Relaxed structures: C2/m In2Ge2O7(010) on I-42d CuInS2(101)

2 cells of In2Ge2O7(010) on 2 of CuInS2(101), with [100] along [11-1]; the film is strained by +4.4% and +1.0% in the plane and −2.9% along its normal. The learned potential PET-MAD placed the film on the substrate, for up to three pairs of terminations. DFT then relaxed up to 6 Å on each side of the interface, with the rest of the substrate held and the rest of the film rigid, and the same atoms of each slab alone.

The interface (20 Cu, 20 Ge, 40 In, 70 O and 40 S atoms), relaxed in r2SCAN+rVV10:
190
Lattice="-2.7485 6.1944 0 -8.2456 -6.1944 0 0 0 60.48" pbc="T T F"
S -6.781 -4.136 7.575
S -4.032 2.058 7.575
Cu -8.252 -5.532 8.212
Cu -5.503 0.663 8.212
Cu -7.936 -2.775 8.863
Cu -5.187 3.42 8.863
S -7.004 -0.626 9.042
S -1.507 -0.626 9.042
In -8.35 1.441 9.623
In -2.853 1.441 9.623
S -9.519 -2.957 10.407
S -4.022 -2.957 10.407
In -5.496 -1.04 10.991
In -2.747 5.154 10.991
S -9.6 0.859 11.73
S -4.103 0.859 11.73
Cu -8.233 -3.565 12.213
Cu -5.484 2.629 12.213
S -7.031 -1.709 12.825
S -4.282 4.486 12.825
Cu -8.246 0.145 13.441
Cu -2.748 0.145 13.441
S -6.871 1.927 13.914
S -1.374 1.927 13.914
In -5.497 -2.343 14.672
In -2.748 3.852 14.672
S -9.46 -0.489 15.288
S -3.963 -0.489 15.288
In -8.246 -4.83 15.904
In -5.497 1.364 15.904
S -6.871 -2.906 16.663
S -4.123 3.289 16.663
Cu -8.246 -1.123 17.136
Cu -2.748 -1.123 17.136
S -7.031 0.73 17.751
S -1.534 0.73 17.751
Cu -5.497 -3.61 18.367
Cu -2.748 2.584 18.367
S -9.62 -1.828 18.84
S -4.123 -1.828 18.84
In -8.246 -6.098 19.599
In -5.497 0.097 19.599
S -6.712 -4.244 20.215
S -3.963 1.95 20.215
In -8.246 -2.391 20.83
In -5.497 3.803 20.83
S -6.871 -0.467 21.589
S -1.374 -0.467 21.589
Cu -8.246 1.316 22.062
Cu -2.748 1.316 22.062
S -4.282 -3.025 22.678
S -1.534 3.17 22.678
Cu -5.497 -1.171 23.293
Cu -2.748 5.023 23.293
S -9.62 0.611 23.766
S -4.123 0.611 23.766
In -8.246 -3.659 24.525
In -5.497 2.536 24.525
S -6.712 -1.805 25.141
S -3.963 4.389 25.141
In -8.246 0.048 25.757
In -2.748 0.048 25.757
S -6.843 2.013 26.507
S -1.458 2 26.53
Cu -5.622 -2.522 27.069
Cu -2.999 3.705 27.181
S -9.788 -0.717 27.527
S -4.406 -0.533 27.484
Cu -7.981 -4.887 27.747
Cu -5.3 1.58 28.169
S -6.725 -3.47 28.842
In -7.888 -1.366 29.014
S -4.106 3.298 29.178
In -3.337 -1.388 29.492
S -6.414 0.463 29.771
S -1.692 0.459 30.391
S -9.034 -1.109 31.229
S -4.63 -2.409 31.373
In -8.03 1.335 31.418
In -3.401 4.546 31.482
In -6.776 -1.811 32.556
In -2.477 1.009 32.638
O -6.898 -4.192 32.673
O -2.538 3.183 32.834
O -2.346 -1.172 32.934
O -6.685 0.373 32.9
O -10.36 -0.553 33.945
Ge -7.577 -4.989 34.108
O -3.96 0.802 34.126
Ge -9.867 -2.243 34.189
O -8.1 -2.185 34.23
Ge -3.452 -1.83 34.179
O -5.238 -1.712 34.204
O -1.093 1.452 34.209
Ge -5.731 0.953 34.26
O -5.901 2.67 34.472
O -6.751 -4.361 35.519
O -2.38 3.347 35.65
O -2.77 -1.125 35.672
O -6.428 0.228 35.705
In -6.626 -2.02 35.845
In -2.543 1.072 35.865
In -8.027 1.048 36.824
In -3.953 4.176 36.805
O -8.201 -1.213 37.035
O -0.976 0.239 37.02
O -4.077 1.9 37.044
O -5.154 -2.893 37.062
Ge -8.454 -5.304 38.462
O -8.732 -3.587 38.458
Ge -4.331 -2.207 38.462
Ge -9.003 -1.87 38.462
O -4.61 -0.49 38.458
O -9.44 0.776 38.464
Ge -4.88 1.227 38.462
O -6.642 1.344 38.461
O -5.317 3.873 38.464
O -2.519 4.441 38.461
O -5.122 -2.868 39.894
O -8.214 -1.207 39.895
O -0.999 0.229 39.894
O -4.091 1.89 39.895
In -8.04 1.06 40.118
In -3.918 4.157 40.118
In -6.668 -2.038 41.084
In -2.545 1.059 41.084
O -6.839 -4.304 41.307
O -2.717 -1.207 41.307
O -6.496 0.227 41.308
O -2.373 3.324 41.308
Ge -7.628 -4.967 42.74
O -8.066 -2.321 42.742
Ge -9.829 -2.207 42.74
Ge -3.506 -1.87 42.74
O -5.268 -1.753 42.739
O -10.107 -0.49 42.736
O -3.943 0.776 42.742
Ge -5.706 0.891 42.74
O -1.145 1.344 42.739
O -5.984 2.607 42.736
O -6.84 -4.304 44.173
O -2.717 -1.207 44.173
O -6.496 0.229 44.172
O -2.373 3.327 44.172
In -6.666 -2.037 44.396
In -2.543 1.06 44.396
In -8.042 1.059 45.362
In -3.919 4.156 45.362
O -5.122 -2.87 45.586
O -8.214 -1.207 45.585
O -0.999 0.227 45.586
O -4.091 1.89 45.585
Ge -8.454 -5.304 47.018
O -8.732 -3.587 47.014
Ge -4.331 -2.207 47.018
Ge -9.003 -1.87 47.018
O -4.61 -0.49 47.014
O -9.44 0.776 47.02
Ge -4.88 1.227 47.018
O -6.642 1.344 47.017
O -5.317 3.873 47.02
O -2.519 4.441 47.017
O -5.159 -2.893 48.412
O -8.176 -1.184 48.412
O -1.036 0.204 48.412
O -4.053 1.914 48.412
In -8.04 1.059 48.692
In -3.917 4.156 48.692
In -6.666 -2.036 49.593
In -2.543 1.061 49.593
O -6.752 -4.36 50.003
O -2.629 -1.262 50.003
O -6.577 0.279 50.001
O -2.454 3.376 50.001
O -8.145 -2.195 51.168
O -5.186 -1.873 51.166
O -4.022 0.903 51.168
O -1.063 1.224 51.166
Ge -7.552 -4.973 51.463
Ge -9.902 -2.208 51.464
Ge -3.429 -1.876 51.463
Ge -5.779 0.889 51.464
O -10.11 -0.495 51.822
O -5.987 2.603 51.822
In -6.665 -2.04 52.659
In -2.542 1.057 52.659
O -7.021 -4.056 52.881
O -2.898 -0.959 52.881
O -6.311 -0.026 52.883
O -2.188 3.071 52.883

The strained slab of C2/m In2Ge2O7(010) alone (20 Ge, 20 In and 70 O atoms), relaxed in r2SCAN+rVV10:
110
Lattice="-2.7485 6.1944 0 -8.2456 -6.1944 0 0 0 33.6" pbc="T T F"
O -7.005 -4.072 6.658
O -2.882 -0.975 6.659
O -6.293 -0.043 6.656
O -2.171 3.054 6.656
In -6.649 -2.057 6.881
In -2.527 1.041 6.881
O -10.094 -0.511 7.717
O -5.97 2.586 7.718
Ge -7.536 -4.99 8.076
Ge -9.886 -2.225 8.075
Ge -3.412 -1.893 8.076
Ge -5.763 0.872 8.076
O -8.129 -2.212 8.373
O -5.17 -1.89 8.374
O -4.006 0.885 8.373
O -1.048 1.207 8.373
O -6.737 -4.377 9.536
O -2.614 -1.28 9.536
O -6.561 0.263 9.539
O -2.438 3.36 9.538
In -6.649 -2.052 9.948
In -2.527 1.045 9.948
In -8.025 1.042 10.849
In -3.902 4.139 10.849
O -5.143 -2.911 11.129
O -8.159 -1.199 11.129
O -1.02 0.186 11.129
O -4.037 1.899 11.129
Ge -8.438 -5.321 12.522
O -8.716 -3.605 12.518
Ge -4.315 -2.224 12.522
Ge -8.986 -1.887 12.522
O -4.593 -0.507 12.518
O -9.423 0.759 12.524
Ge -4.863 1.21 12.522
O -6.626 1.327 12.522
O -5.301 3.856 12.524
O -2.503 4.424 12.522
O -5.105 -2.885 13.954
O -8.198 -1.224 13.955
O -0.983 0.212 13.954
O -4.075 1.873 13.955
In -8.024 1.043 14.178
In -3.901 4.14 14.178
In -6.651 -2.055 15.145
In -2.528 1.042 15.145
O -6.823 -4.321 15.367
O -2.7 -1.224 15.367
O -6.479 0.21 15.368
O -2.357 3.307 15.368
Ge -7.612 -4.984 16.8
O -8.049 -2.338 16.802
Ge -9.812 -2.224 16.8
Ge -3.489 -1.887 16.8
O -5.251 -1.77 16.8
O -10.09 -0.507 16.796
O -3.926 0.759 16.802
Ge -5.689 0.873 16.8
O -1.129 1.327 16.8
O -5.967 2.59 16.796
O -6.823 -4.321 18.233
O -2.701 -1.224 18.233
O -6.48 0.212 18.232
O -2.357 3.31 18.232
In -6.65 -2.055 18.456
In -2.527 1.043 18.456
In -8.025 1.042 19.423
In -3.902 4.139 19.423
O -5.105 -2.887 19.646
O -8.197 -1.224 19.645
O -0.982 0.21 19.646
O -4.074 1.873 19.645
Ge -8.438 -5.321 21.078
O -8.716 -3.605 21.074
Ge -4.315 -2.224 21.078
Ge -8.986 -1.887 21.078
O -4.593 -0.507 21.074
O -9.423 0.759 21.08
Ge -4.863 1.21 21.078
O -6.626 1.327 21.078
O -5.301 3.856 21.08
O -2.503 4.424 21.078
O -5.142 -2.91 22.472
O -8.16 -1.201 22.472
O -1.019 0.187 22.472
O -4.037 1.896 22.472
In -8.023 1.042 22.752
In -3.901 4.139 22.752
In -6.649 -2.053 23.654
In -2.526 1.044 23.654
O -6.736 -4.377 24.064
O -2.613 -1.28 24.064
O -6.561 0.262 24.062
O -2.438 3.359 24.062
O -8.129 -2.212 25.229
O -5.17 -1.89 25.227
O -4.006 0.885 25.229
O -1.047 1.207 25.227
Ge -7.535 -4.99 25.524
Ge -9.885 -2.225 25.524
Ge -3.412 -1.893 25.524
Ge -5.763 0.872 25.524
O -10.093 -0.512 25.883
O -5.97 2.586 25.883
In -6.648 -2.057 26.719
In -2.526 1.04 26.719
O -7.005 -4.073 26.942
O -2.882 -0.976 26.942
O -6.295 -0.043 26.944
O -2.172 3.054 26.944

The interface (20 Cu, 20 Ge, 40 In, 70 O and 40 S atoms), relaxed in r2SCAN+rVV10:
190
Lattice="-2.7485 6.1944 0 -8.2456 -6.1944 0 0 0 60.48" pbc="T T F"
S -6.893 -0.528 7.531
S -1.396 -0.528 7.531
S -9.383 -2.906 8.732
S -3.886 -2.906 8.732
In -7.856 1.217 8.816
In -2.358 1.217 8.816
In -5.48 -1.175 9.397
In -2.731 5.019 9.397
S -9.729 0.827 10.314
S -4.232 0.827 10.314
Cu -8.348 -3.522 10.672
Cu -5.6 2.673 10.672
S -7.009 -1.733 11.316
S -4.26 4.461 11.316
Cu -8.227 0.115 11.918
Cu -2.73 0.115 11.918
S -6.885 1.922 12.427
S -1.388 1.922 12.427
In -5.497 -2.343 13.175
In -2.748 3.852 13.175
S -9.46 -0.489 13.791
S -3.963 -0.489 13.791
In -8.246 -4.83 14.407
In -5.497 1.364 14.407
S -6.871 -2.906 15.166
S -4.123 3.289 15.166
Cu -8.246 -1.123 15.639
Cu -2.748 -1.123 15.639
S -7.031 0.73 16.254
S -1.534 0.73 16.254
Cu -5.497 -3.61 16.87
Cu -2.748 2.584 16.87
S -9.62 -1.828 17.343
S -4.123 -1.828 17.343
In -8.246 -6.098 18.102
In -5.497 0.097 18.102
S -6.712 -4.244 18.718
S -3.963 1.95 18.718
In -8.246 -2.391 19.333
In -5.497 3.803 19.333
S -6.871 -0.467 20.092
S -1.374 -0.467 20.092
Cu -8.246 1.316 20.565
Cu -2.748 1.316 20.565
S -4.282 -3.025 21.181
S -1.534 3.17 21.181
Cu -5.497 -1.171 21.797
Cu -2.748 5.023 21.797
S -9.62 0.611 22.269
S -4.123 0.611 22.269
In -8.246 -3.659 23.028
In -5.497 2.536 23.028
S -6.712 -1.805 23.644
S -3.963 4.389 23.644
In -8.246 0.048 24.26
In -2.748 0.048 24.26
S -6.871 1.973 25.018
S -1.374 1.973 25.018
Cu -5.497 -2.439 25.491
Cu -2.748 3.755 25.491
S -9.78 -0.586 26.107
S -4.282 -0.586 26.107
Cu -8.282 -4.966 26.71
Cu -5.536 1.237 26.787
S -6.877 -3.182 27.099
S -4.202 3.088 27.168
In -8.235 -1.297 27.964
In -2.721 -1.111 27.961
S -1.271 0.772 28.55
S -6.672 0.479 28.714
In -5.437 -3.772 29.038
In -2.84 2.541 29.155
S -10.105 -1.249 29.67
S -4.037 -1.943 29.932
S -7.352 -3.712 30.597
Cu -5.617 -0.278 30.619
S -4.128 1.387 30.948
Cu -5.231 3.232 31.218
Cu -9.794 0.21 31.278
Cu -1.742 3.788 31.416
O -6.165 -0.737 32.576
In -6.492 -2.908 32.721
In -2.567 0.484 32.719
O -2.658 -1.732 32.769
O -2.008 2.682 32.877
O -9.418 0.943 33.014
O -5.9 1.867 33.719
Ge -5.677 0.148 34.038
Ge -6.076 3.567 34.14
O -7.89 -2.947 34.315
O -5.101 -2.606 34.286
O -3.914 0.134 34.32
O -1.056 0.49 34.252
Ge -9.645 -2.936 34.418
Ge -10.281 0.385 34.414
O -10.085 -1.302 34.815
O -6.505 -0.447 35.484
O -5.3 4.132 35.615
O -2.204 2.442 35.746
O -6.814 -5.001 35.808
In -6.503 -2.757 35.947
In -2.456 0.224 35.932
In -7.934 0.313 36.865
In -3.761 3.373 36.874
O -4.965 -3.628 37.09
O -8.035 -1.944 37.133
O -0.923 -0.566 37.138
O -3.979 1.117 37.099
O -8.601 -4.354 38.524
Ge -4.2 -2.973 38.528
Ge -8.871 -2.636 38.528
O -4.478 -1.257 38.524
O -9.308 0.009 38.53
Ge -0.077 0.124 38.528
Ge -4.748 0.461 38.528
O -6.511 0.578 38.528
O -5.185 3.107 38.53
O -2.388 3.675 38.528
O -4.99 -3.634 39.96
O -8.083 -1.974 39.961
O -0.868 -0.537 39.96
O -3.96 1.124 39.961
In -7.909 0.293 40.184
In -3.786 3.39 40.184
In -6.536 -2.804 41.151
In -2.413 0.293 41.151
O -6.364 -0.539 41.374
O -9.457 1.124 41.373
O -2.241 2.558 41.374
O -5.334 4.221 41.373
O -7.934 -3.088 42.808
O -5.136 -2.519 42.806
O -9.975 -1.257 42.802
O -3.811 0.009 42.808
Ge -5.574 0.124 42.806
Ge -10.245 0.461 42.806
O -1.014 0.578 42.806
O -5.852 1.84 42.802
Ge -1.451 3.221 42.806
Ge -6.123 3.558 42.806
O -6.365 -0.537 44.238
O -9.457 1.124 44.239
O -2.242 2.56 44.238
O -5.334 4.221 44.239
In -6.535 -2.804 44.462
In -2.412 0.293 44.462
In -7.91 0.293 45.429
In -3.787 3.39 45.429
O -4.99 -3.636 45.652
O -8.082 -1.974 45.651
O -0.867 -0.539 45.652
O -3.959 1.124 45.651
O -8.601 -4.354 47.08
Ge -4.2 -2.973 47.084
Ge -8.871 -2.636 47.084
O -4.478 -1.257 47.08
O -9.308 0.009 47.086
Ge -0.077 0.124 47.084
Ge -4.748 0.461 47.084
O -6.511 0.578 47.084
O -5.185 3.107 47.086
O -2.388 3.675 47.084
O -5.027 -3.66 48.478
O -8.045 -1.95 48.478
O -0.904 -0.563 48.478
O -3.922 1.147 48.478
In -7.908 0.292 48.758
In -3.785 3.39 48.758
In -6.534 -2.802 49.659
In -2.411 0.295 49.659
O -6.445 -0.487 50.068
O -9.369 1.068 50.07
O -2.323 2.61 50.068
O -5.246 4.165 50.07
O -8.014 -2.961 51.234
O -5.055 -2.639 51.233
O -3.891 0.136 51.234
O -0.932 0.458 51.233
Ge -5.647 0.123 51.53
Ge -10.169 0.455 51.53
Ge -1.525 3.22 51.53
Ge -6.046 3.552 51.53
O -9.978 -1.261 51.889
O -5.855 1.836 51.889
In -6.533 -2.807 52.725
In -2.41 0.29 52.725
O -6.889 -4.822 52.948
O -2.767 -1.725 52.948
O -6.179 -0.792 52.95
O -2.057 2.305 52.95
